Ag3SbO4 (C2/c)

This crystal was modelled from Ag3AsO4 (C2/c; itself a constructed crystal) by replacing As by Sb.

Structure relaxed by r2SCAN in the program VASP. Also run on that structure: the hybrid HSE06 (VASP). Relaxed separately: PBEsol (VASP) and the machine-learned potential SevenNet-0.

Computing times, on virtual CPUs of a shared Intel Xeon server
Method | k-points | One run
r2SCAN (VASP) | 8×8×4 | 4.5 min on 16 CPUs
PBEsol (VASP) | 8×8×4 | 3.5 min on 8 CPUs
HSE06 (VASP) | 4×4×2 | 54 min on 16 CPUs
HSEsol (VASP) | 4×4×2 | 50 min on 16 CPUs
SevenNet-0 | n/a | under 1 s on 1 CPU
One run is the wall time to compute the 16-atom cell from scratch, at fixed geometry with those k-points, plus any analysis of its bands, orbitals and charges, which differs between methods.

Spin-orbit coupling is left out of the properties listed below, though the crystal holds Sb. The density of states is a broadened average over interpolated bands, and can be 20% or more from the value at the Fermi level itself.

Property | Method and value
Band gap (eV) | r2SCAN gives 0.05, HSE06 gives 0.80, PBEsol gives 0.00
Formation energy (eV/atom) | r2SCAN gives −0.685, PBEsol gives −0.571, SevenNet-0 gives −0.597
Volume per atom (Å³) | r2SCAN gives 15.77, PBEsol gives 15.29, SevenNet-0 gives 16.55
Bulk modulus (GPa) | SevenNet-0 gives 46
Density of states within 0.4 eV of E_F (states/eV per atom) | PBEsol gives 0.29

In Quantum ESPRESSO, PBEsol gives a formation energy of −0.525 eV/atom (while in VASP it gives −0.571 eV/atom).

At 0 K, SevenNet-0 finds no imaginary vibration in a supercell of 64 atoms.

The crystal is monoclinic (C2/c). Its primitive cell in POSCAR format:
Ag3SbO4
1.0
5.2357 -2.479 -0.0164
5.2357 2.479 -0.0164
-4.4938 0 9.7316
O Sb Ag
8 2 6
Direct
0.7837 0.4015 0.9098
0.2163 0.5985 0.0901
0.5985 0.2163 0.5901
0.4015 0.7837 0.4098
0.8764 0.3946 0.2225
0.1236 0.6054 0.7775
0.6054 0.1236 0.2775
0.3946 0.8764 0.7225
0.4754 0.5246 0.75
0.5246 0.4754 0.25
0 0 0.5
0 0 0
0.7792 0.681 0.5899
0.2208 0.319 0.4101
0.319 0.2208 0.9101
0.681 0.7792 0.0899